Relaxed structures: Fm-3m BaF2(111) on Fm-3m CeO2(111)

3 cells of BaF2(111) on 4 of CeO2(111), with [11-2] along [10-1]; the film is strained by +1.7% and +1.7% in the plane and −1.3% along its normal. The learned potential PET-MAD placed the film on the substrate, for up to three pairs of terminations. DFT then relaxed up to 6 Å on each side of the interface, with the rest of the substrate held and the rest of the film rigid, and the same atoms of each slab alone.

The interface (18 Ba, 24 Ce, 36 F and 48 O atoms), relaxed in r2SCAN+rVV10:
126
Lattice="7.6681 0 0 -3.8341 6.6408 0 0 0 51.84" pbc="T T F"
O 0.004 0.002 6.784
O 3.838 0.002 6.784
O -1.913 3.322 6.784
O 1.921 3.322 6.784
Ce 1.919 1.106 7.539
Ce 5.753 1.106 7.539
Ce 0.002 4.427 7.539
Ce 3.836 4.427 7.539
O 0.002 2.215 8.338
O 3.836 2.215 8.338
O -1.915 5.535 8.338
O 1.919 5.535 8.338
O 1.918 1.107 9.859
O 5.752 1.107 9.859
O 0.001 4.428 9.859
O 3.835 4.428 9.859
Ce -0.002 2.216 10.655
Ce 3.832 2.216 10.655
Ce -1.919 5.536 10.655
Ce 1.915 5.536 10.655
O 0 0 11.429
O 3.834 0 11.429
O -1.917 3.32 11.429
O 1.917 3.32 11.429
O 0 2.214 12.992
O 3.834 2.214 12.992
O -1.917 5.534 12.992
O 1.917 5.534 12.992
Ce 0 0 13.774
Ce 3.834 0 13.774
Ce -1.917 3.32 13.774
Ce 1.917 3.32 13.774
O 1.917 1.107 14.557
O 5.751 1.107 14.557
O 0 4.427 14.557
O 3.834 4.427 14.557
O 0 0 16.122
O 3.834 0 16.122
O -1.917 3.32 16.122
O 1.917 3.32 16.122
Ce 1.917 1.107 16.905
Ce 5.751 1.107 16.905
Ce 0 4.427 16.905
Ce 3.834 4.427 16.905
O 0 2.214 17.687
O 3.834 2.214 17.687
O -1.917 5.534 17.687
O 1.917 5.534 17.687
O -0.004 4.426 19.241
O 1.925 1.117 19.258
O 5.754 1.108 19.257
O 3.829 4.417 19.254
Ce 0.008 2.208 20.044
Ce 3.817 2.217 20.023
Ce -1.909 5.536 20.024
Ce 1.926 5.534 20.05
O -1.905 3.318 20.816
O -3.812 6.626 20.807
O 0.024 6.618 20.825
O 1.864 3.362 20.859
O 3.756 2.203 22.275
O -0.028 2.144 22.421
O -1.887 5.553 22.356
O 1.98 5.61 22.453
Ce 3.822 0.042 23.133
Ce 5.75 3.297 23.079
Ce 1.927 3.32 23.248
Ce -3.782 6.591 23.194
O 3.974 4.322 23.895
O 1.91 1.074 23.998
O 0.113 4.425 23.972
O 5.406 1.335 24.092
F 3.319 6.525 25.405
F 2.273 3.265 25.768
F -1.386 5.501 26.232
Ba 4.857 3.429 26.677
Ba 1.133 5.411 26.689
Ba 1.281 1.039 26.778
F 3.884 1.114 27.522
F -0.227 3.131 27.524
F 3.619 5.395 27.748
F 4.966 3.258 29.343
F 1.097 5.436 29.336
F 1.188 1.041 29.41
Ba 3.724 1.034 30.228
Ba -0.153 3.242 30.21
Ba 3.696 5.456 30.28
F 6.256 1.03 31.098
F 2.422 3.244 31.098
F -1.412 5.458 31.098
F 3.702 1.032 32.893
F -0.133 3.246 32.893
F 3.701 5.46 32.893
Ba 6.257 1.032 33.75
Ba 2.423 3.245 33.75
Ba -1.411 5.459 33.75
F 1.144 1.03 34.607
F 4.978 3.244 34.607
F 1.144 5.458 34.607
F 6.258 1.032 36.402
F 2.423 3.246 36.402
F -1.411 5.46 36.402
Ba 1.145 1.032 37.259
Ba 4.979 3.245 37.259
Ba 1.145 5.459 37.259
F 3.7 1.03 38.115
F -0.134 3.244 38.115
F 3.7 5.458 38.115
F 1.145 1.032 39.91
F 4.979 3.246 39.91
F 1.145 5.46 39.91
Ba 3.696 1.031 40.778
Ba -0.138 3.245 40.778
Ba 3.696 5.459 40.778
F 6.257 1.032 41.653
F 2.423 3.245 41.653
F -1.411 5.459 41.653
F 3.702 1.027 43.408
F -0.133 3.241 43.408
F 3.702 5.454 43.408
Ba 6.255 1.024 44.276
Ba 2.42 3.238 44.276
Ba -1.414 5.452 44.276
F 1.146 1.026 45.05
F 4.98 3.24 45.05
F 1.146 5.454 45.05

The strained slab of Fm-3m BaF2(111) alone (18 Ba and 36 F atoms), relaxed in r2SCAN+rVV10:
54
Lattice="7.6681 0 0 -3.8341 6.6408 0 0 0 33.6" pbc="T T F"
F 6.274 1.032 7.259
F 2.441 3.246 7.256
F -1.396 5.457 7.26
Ba 1.16 1.029 8.03
Ba 4.993 3.241 8.03
Ba 1.16 5.456 8.031
F 3.713 1.029 8.898
F -0.116 3.242 8.898
F 3.715 5.456 8.899
F 4.994 3.244 10.649
F 1.16 1.031 10.652
F 1.159 5.459 10.65
Ba 3.713 1.028 11.527
Ba -0.122 3.242 11.525
Ba 3.713 5.455 11.526
F 6.271 1.029 12.392
F 2.437 3.243 12.392
F -1.397 5.456 12.392
F 3.716 1.031 14.187
F -0.118 3.245 14.187
F 3.716 5.458 14.187
Ba 6.272 1.031 15.044
Ba 2.438 3.244 15.044
Ba -1.396 5.458 15.044
F 1.159 1.029 15.901
F 4.993 3.243 15.901
F 1.159 5.456 15.901
F 6.272 1.031 17.696
F 2.438 3.245 17.696
F -1.396 5.458 17.696
Ba 1.16 1.031 18.553
Ba 4.994 3.244 18.553
Ba 1.16 5.458 18.553
F 3.715 1.029 19.409
F -0.119 3.243 19.409
F 3.715 5.456 19.409
F 1.16 1.031 21.204
F 4.994 3.245 21.204
F 1.16 5.458 21.204
Ba 3.71 1.03 22.072
Ba -0.124 3.244 22.072
Ba 3.71 5.457 22.072
F 6.272 1.03 22.947
F 2.438 3.244 22.947
F -1.397 5.457 22.947
F 3.716 1.026 24.702
F -0.118 3.239 24.702
F 3.716 5.453 24.702
Ba 6.269 1.023 25.57
Ba 2.435 3.237 25.57
Ba -1.399 5.45 25.57
F 1.161 1.025 26.344
F 4.995 3.239 26.344
F 1.161 5.452 26.344
